Relaxed structures from a DFT study of the ligand transfer F* + Si(CH3)4 → CH3* + SiF(CH3)3, which hands CH3 to a top Al atom (originally bonded to 4 F and 2 O) on amorphous AlOF

They can include metastable forms and reference structures, such as a clean host or a free molecule. Learned potentials proposed many of the starting structures, and made any amorphous part.

A slab (Al36C4F36H12O36Si), relaxed in r2SCAN+rVV10 with the first 50 atoms held:
125
Lattice="11.8 0 0 0 11.8 0 0 0 27.5" pbc="T T F"
F 10.697 7.894 6
F 9.956 0.698 6.312
F 0.081 10.541 6.388
F 7.578 2.884 6.626
F 10.168 3.12 6.922
Al 11.182 9.065 7.038
F 0.736 4.896 7.112
F 4.406 11.67 7.09
F 0.494 1.266 7.216
F 5.581 4.692 7.21
Al 8.903 1.732 7.39
Al 10.992 11.716 7.613
F 3.149 5.864 7.743
O 7.801 0.434 7.751
O 10.007 10.14 7.834
Al 11.315 3.894 7.93
F 7.989 8.231 7.868
F 2.638 10.022 7.952
Al 6.657 3.512 8.078
O 0.449 8.503 8.326
O 5.63 2.116 8.474
Al 1.987 4.706 8.517
Al 3.735 11.307 8.586
O 10.121 1.186 8.706
Al 4.669 5.369 8.722
Al 6.506 0.613 8.793
F 8.25 3.054 8.789
O 0.904 3.211 8.783
F 10.396 4.955 8.819
Al 1.187 1.349 8.881
O 0.516 11.398 8.9
O 2.969 1.115 9.017
O 3.532 3.892 8.958
O 5.281 7.063 9.12
Al 8.951 9.459 9.069
Al 6.886 7.761 9.151
Al 1.305 9.852 9.228
F 1.041 6.029 9.378
O 5.343 11.234 9.398
Al 4.187 2.355 9.492
O 6.14 4.533 9.494
Al 11.675 7.544 9.806
O 9.956 8.141 9.762
O 7.263 9.385 9.835
O 7.86 6.577 10.014
F 2.766 10.49 10.148
Al 9.255 0.782 10.188
F 3.42 5.972 10.242
F 9.342 10.8 10.253
O 7.462 0.971 10.381
F 0.794 1.447 10.614
O 0.772 8.872 10.696
Al 5.931 10.288 10.815
Al 6.997 5.26 10.899
Al 4.438 7.229 10.885
O 4.875 8.916 10.986
O 4.967 2.038 11.084
Al 9.279 7.07 11.086
O 11.001 6.384 11.154
Al 6.726 2.128 11.531
F 2.413 3.42 11.529
O 10.008 1.221 11.64
O 7.487 3.702 11.729
O 5.567 6.057 11.676
F 11.774 3.502 11.762
O 4.716 11.157 11.994
F 2.644 1.081 12.194
Al 1.119 2.154 12.169
O 3.227 7.784 12.225
Al 11.633 5.19 12.254
O 8.227 5.96 12.305
Al 3.752 9.607 12.276
Al 0.67 9.364 12.363
F 6.915 9.888 12.374
O 9.252 8.183 12.52
Al 4.557 1.041 12.619
O 11.015 10.249 12.815
O 2.125 10.254 12.833
Al 10.588 0.22 12.879
O 1.432 5.414 12.935
O 6.404 1.26 13.065
Al 2.836 4.142 13.125
O 0.438 0.841 13.208
F 10.277 4.759 13.242
F 0.725 7.867 13.227
Al 8.314 4.427 13.281
F 4.103 2.888 13.356
Al 5.433 5.989 13.418
Al 2.388 6.856 13.472
Al 9.44 9.663 13.55
O 3.77 5.53 13.69
Al 8.147 7.265 13.668
O 9.042 11.464 13.714
F 1.634 2.987 13.755
Al 1.928 11.741 13.813
F 6.525 4.729 13.942
O 6.326 7.436 13.857
F 4.662 9.368 13.865
F 8.608 2.951 14.037
Al 6.43 9.258 14.006
F 3.634 0.455 14.151
Al 7.528 0.528 14.249
O 8.122 8.916 14.522
F 8.612 5.929 14.699
F 6.481 10.908 14.673
H 10.642 8.324 14.764
F 2.491 7.48 15.016
F 1.447 11.301 15.337
H 0.07 9.452 15.399
C 10.897 9.003 15.592
F 7.68 1.136 15.77
H 10.976 5.771 15.803
H 10.153 9.786 15.775
H 0.828 6.313 16.193
C 11.612 6.209 16.577
H 8.555 7.269 17.072
Si 10.96 7.871 17.126
H 11.637 5.502 17.41
C 9.227 7.723 17.803
H 1.309 8.782 17.914
H 8.82 8.701 18.073
C 0.314 8.671 18.35
H 11.765 9.663 18.645
H 9.209 7.098 18.698
H 0.407 8.067 19.255

A slab (Al36C4F36H12O36Si), relaxed in r2SCAN+rVV10 with the first 50 atoms held:
125
Lattice="11.8 0 0 0 11.8 0 0 0 27.5" pbc="T T F"
F 10.697 7.894 6
F 9.956 0.698 6.312
F 0.081 10.541 6.388
F 7.578 2.884 6.626
F 10.168 3.12 6.922
Al 11.182 9.065 7.038
F 0.736 4.896 7.112
F 4.406 11.67 7.09
F 0.494 1.266 7.216
F 5.581 4.692 7.21
Al 8.903 1.732 7.39
Al 10.992 11.716 7.613
F 3.149 5.864 7.743
O 7.801 0.434 7.751
O 10.007 10.14 7.834
Al 11.315 3.894 7.93
F 7.989 8.231 7.868
F 2.638 10.022 7.952
Al 6.657 3.512 8.078
O 0.449 8.503 8.326
O 5.63 2.116 8.474
Al 1.987 4.706 8.517
Al 3.735 11.307 8.586
O 10.121 1.186 8.706
Al 4.669 5.369 8.722
Al 6.506 0.613 8.793
F 8.25 3.054 8.789
O 0.904 3.211 8.783
F 10.396 4.955 8.819
Al 1.187 1.349 8.881
O 0.516 11.398 8.9
O 2.969 1.115 9.017
O 3.532 3.892 8.958
O 5.281 7.063 9.12
Al 8.951 9.459 9.069
Al 6.886 7.761 9.151
Al 1.305 9.852 9.228
F 1.041 6.029 9.378
O 5.343 11.234 9.398
Al 4.187 2.355 9.492
O 6.14 4.533 9.494
Al 11.675 7.544 9.806
O 9.956 8.141 9.762
O 7.263 9.385 9.835
O 7.86 6.577 10.014
F 2.766 10.49 10.148
Al 9.255 0.782 10.188
F 3.42 5.972 10.242
F 9.342 10.8 10.253
O 7.462 0.971 10.381
F 0.805 1.443 10.611
O 0.75 8.886 10.707
Al 5.931 10.29 10.817
Al 6.999 5.258 10.9
Al 4.443 7.222 10.897
O 4.894 8.908 11.011
O 4.961 2.037 11.08
Al 9.28 7.046 11.058
O 11.006 6.38 11.158
Al 6.715 2.129 11.527
O 10.04 1.219 11.622
F 2.43 3.432 11.554
F 11.792 3.498 11.739
O 7.491 3.695 11.72
O 5.588 6.07 11.689
O 4.723 11.151 12.003
F 2.66 1.079 12.173
Al 1.139 2.15 12.162
O 3.216 7.791 12.226
Al 11.639 5.177 12.253
O 8.265 5.945 12.295
Al 3.754 9.602 12.291
O 9.2 8.205 12.43
Al 0.651 9.36 12.387
F 6.966 9.918 12.391
Al 4.537 1.044 12.613
O 2.117 10.247 12.844
Al 10.593 0.242 12.892
O 10.98 10.238 12.877
O 1.423 5.406 12.964
O 6.377 1.271 13.063
O 0.449 0.828 13.199
Al 2.835 4.135 13.175
F 10.284 4.712 13.23
Al 8.339 4.411 13.267
F 0.708 7.872 13.255
Al 9.291 9.737 13.337
F 4.104 2.873 13.371
Al 5.458 6.002 13.44
Al 2.387 6.849 13.474
O 3.787 5.543 13.649
O 8.992 11.518 13.647
F 1.619 2.961 13.748
Al 8.196 7.261 13.657
O 6.384 7.45 13.844
Al 1.913 11.72 13.844
F 6.552 4.724 13.926
F 4.695 9.355 13.87
F 8.604 2.915 14.008
Al 6.467 9.255 14.03
F 3.612 0.444 14.155
Al 7.503 0.571 14.249
O 8.205 8.934 14.5
F 8.648 5.923 14.685
F 6.508 10.904 14.69
F 2.477 7.425 15.034
F 1.399 11.285 15.351
H 3.559 3.478 15.722
F 7.619 1.188 15.768
H 2.306 4.762 15.843
H 5.839 5.546 16.106
H 4.542 6.797 16.068
C 2.919 4.048 16.402
C 5.13 6.128 16.703
H 2.243 3.338 16.885
H 5.725 6.745 17.381
Si 3.977 4.982 17.645
H 5.632 3.163 17.969
H 2.306 6.729 18.167
C 4.989 3.755 18.625
C 2.869 5.998 18.751
H 4.35 3.061 19.175
H 5.633 4.258 19.35
H 2.153 5.369 19.284
H 3.448 6.544 19.498

A slab (Al36C4F36H12O36Si), relaxed in r2SCAN+rVV10 with the first 50 atoms held:
125
Lattice="11.8 0 0 0 11.8 0 0 0 27.5" pbc="T T F"
F 10.697 7.894 6
F 9.956 0.698 6.312
F 0.081 10.541 6.388
F 7.578 2.884 6.626
F 10.168 3.12 6.922
Al 11.182 9.065 7.038
F 0.736 4.896 7.112
F 4.406 11.67 7.09
F 0.494 1.266 7.216
F 5.581 4.692 7.21
Al 8.903 1.732 7.39
Al 10.992 11.716 7.613
F 3.149 5.864 7.743
O 7.801 0.434 7.751
O 10.007 10.14 7.834
Al 11.315 3.894 7.93
F 7.989 8.231 7.868
F 2.638 10.022 7.952
Al 6.657 3.512 8.078
O 0.449 8.503 8.326
O 5.63 2.116 8.474
Al 1.987 4.706 8.517
Al 3.735 11.307 8.586
O 10.121 1.186 8.706
Al 4.669 5.369 8.722
Al 6.506 0.613 8.793
F 8.25 3.054 8.789
O 0.904 3.211 8.783
F 10.396 4.955 8.819
Al 1.187 1.349 8.881
O 0.516 11.398 8.9
O 2.969 1.115 9.017
O 3.532 3.892 8.958
O 5.281 7.063 9.12
Al 8.951 9.459 9.069
Al 6.886 7.761 9.151
Al 1.305 9.852 9.228
F 1.041 6.029 9.378
O 5.343 11.234 9.398
Al 4.187 2.355 9.492
O 6.14 4.533 9.494
Al 11.675 7.544 9.806
O 9.956 8.141 9.762
O 7.263 9.385 9.835
O 7.86 6.577 10.014
F 2.766 10.49 10.148
Al 9.255 0.782 10.188
F 3.42 5.972 10.242
F 9.342 10.8 10.253
O 7.462 0.971 10.381
F 0.801 1.442 10.61
O 0.753 8.884 10.708
Al 5.928 10.289 10.817
Al 6.998 5.259 10.9
Al 4.439 7.225 10.896
O 4.887 8.909 11.007
O 4.967 2.036 11.076
Al 9.28 7.047 11.059
O 11.006 6.379 11.156
Al 6.717 2.13 11.528
F 2.442 3.432 11.518
O 10.042 1.218 11.622
F 0.008 3.493 11.747
O 7.484 3.7 11.724
O 5.582 6.069 11.689
O 4.723 11.149 12.006
F 2.672 1.085 12.149
Al 1.154 2.144 12.16
Al 11.646 5.174 12.247
O 3.224 7.784 12.237
O 8.249 5.952 12.298
Al 3.756 9.6 12.297
O 9.203 8.204 12.433
Al 0.654 9.354 12.389
F 6.958 9.903 12.392
Al 4.535 1.044 12.609
O 2.118 10.244 12.85
Al 10.6 0.243 12.891
O 1.44 5.409 12.938
O 10.987 10.238 12.878
O 6.378 1.268 13.063
Al 2.855 4.143 13.121
O 0.46 0.83 13.199
F 10.269 4.704 13.194
Al 8.339 4.416 13.271
F 0.707 7.866 13.257
Al 9.299 9.735 13.34
F 4.119 2.884 13.353
Al 5.459 5.997 13.435
Al 2.39 6.848 13.491
O 8.996 11.514 13.64
F 1.665 2.97 13.734
O 3.792 5.53 13.685
Al 8.195 7.262 13.661
O 6.377 7.44 13.88
F 4.697 9.357 13.873
Al 1.904 11.708 13.86
F 8.59 2.91 13.999
F 6.557 4.738 13.951
Al 6.466 9.254 14.038
F 3.595 0.452 14.151
Al 7.508 0.567 14.242
O 8.204 8.934 14.499
F 8.678 5.93 14.677
F 6.51 10.905 14.689
F 2.49 7.444 15.037
H 10.802 2.83 15.255
F 1.375 11.276 15.361
H 11.448 4.403 15.739
F 7.659 1.169 15.764
C 11.31 3.366 16.061
H 0.499 2.921 16.196
H 8.08 3.45 16.64
H 8.672 5.052 17.121
H 9.627 0.916 17.435
C 8.621 4.001 17.412
Si 10.328 3.276 17.661
C 10.191 1.484 18.178
H 11.175 1.022 18.287
H 8.038 3.938 18.334
H 11.388 5.3 18.635
C 11.249 4.265 18.958
H 9.668 1.385 19.131
H 0.439 3.846 19.153
H 10.707 4.285 19.905

A slab (Al36CF35H3O36), relaxed in r2SCAN+rVV10 with the first 50 atoms held:
111
Lattice="11.8 0 0 0 11.8 0 0 0 27.5" pbc="T T F"
F 10.697 7.894 6
F 9.956 0.698 6.312
F 0.081 10.541 6.388
F 7.578 2.884 6.626
F 10.168 3.12 6.922
Al 11.182 9.065 7.038
F 0.736 4.896 7.112
F 4.406 11.67 7.09
F 0.494 1.266 7.216
F 5.581 4.692 7.21
Al 8.903 1.732 7.39
Al 10.992 11.716 7.613
F 3.149 5.864 7.743
O 7.801 0.434 7.751
O 10.007 10.14 7.834
Al 11.315 3.894 7.93
F 7.989 8.231 7.868
F 2.638 10.022 7.952
Al 6.657 3.512 8.078
O 0.449 8.503 8.326
O 5.63 2.116 8.474
Al 1.987 4.706 8.517
Al 3.735 11.307 8.586
O 10.121 1.186 8.706
Al 4.669 5.369 8.722
Al 6.506 0.613 8.793
F 8.25 3.054 8.789
O 0.904 3.211 8.783
F 10.396 4.955 8.819
Al 1.187 1.349 8.881
O 0.516 11.398 8.9
O 2.969 1.115 9.017
O 3.532 3.892 8.958
O 5.281 7.063 9.12
Al 8.951 9.459 9.069
Al 6.886 7.761 9.151
Al 1.305 9.852 9.228
F 1.041 6.029 9.378
O 5.343 11.234 9.398
Al 4.187 2.355 9.492
O 6.14 4.533 9.494
Al 11.675 7.544 9.806
O 9.956 8.141 9.762
O 7.263 9.385 9.835
O 7.86 6.577 10.014
F 2.766 10.49 10.148
Al 9.255 0.782 10.188
F 3.42 5.972 10.242
F 9.342 10.8 10.253
O 7.462 0.971 10.381
F 0.813 1.452 10.614
O 0.752 8.885 10.708
Al 5.928 10.291 10.816
Al 6.993 5.271 10.887
Al 4.44 7.227 10.899
O 4.886 8.912 11.001
O 4.954 2.039 11.074
Al 9.276 7.061 11.084
O 11.008 6.388 11.17
Al 6.698 2.116 11.51
F 2.454 3.449 11.53
O 10.058 1.244 11.603
F 0.026 3.515 11.744
O 7.48 3.686 11.668
O 5.595 6.076 11.693
O 4.714 11.158 11.998
F 2.675 1.101 12.151
Al 1.165 2.161 12.162
O 3.222 7.79 12.226
Al 11.657 5.192 12.261
O 8.287 5.931 12.338
Al 3.751 9.608 12.287
O 9.189 8.224 12.438
Al 0.644 9.362 12.387
F 6.955 9.938 12.368
Al 4.529 1.046 12.613
O 2.111 10.253 12.841
Al 10.602 0.269 12.881
O 10.983 10.264 12.862
O 1.454 5.422 12.957
O 6.367 1.287 13.054
Al 2.875 4.158 13.131
Al 8.353 4.328 13.145
O 0.461 0.854 13.206
F 10.283 4.674 13.212
F 0.713 7.879 13.266
Al 9.282 9.771 13.312
F 4.125 2.889 13.364
Al 5.508 6.014 13.445
Al 2.411 6.862 13.494
O 8.993 11.557 13.612
F 1.667 2.994 13.747
O 3.829 5.542 13.684
Al 8.27 7.278 13.769
F 8.617 2.849 13.921
F 6.641 4.753 13.95
O 6.408 7.457 13.894
F 4.699 9.356 13.853
Al 1.896 11.709 13.86
Al 6.474 9.276 14.019
F 3.586 0.456 14.154
Al 7.504 0.588 14.235
O 8.194 9.034 14.491
F 6.475 10.945 14.657
F 2.515 7.456 15.039
C 9.011 6.186 15.23
H 8.907 5.093 15.304
H 10.081 6.367 15.374
F 1.366 11.262 15.355
F 7.642 1.21 15.749
H 8.514 6.553 16.135
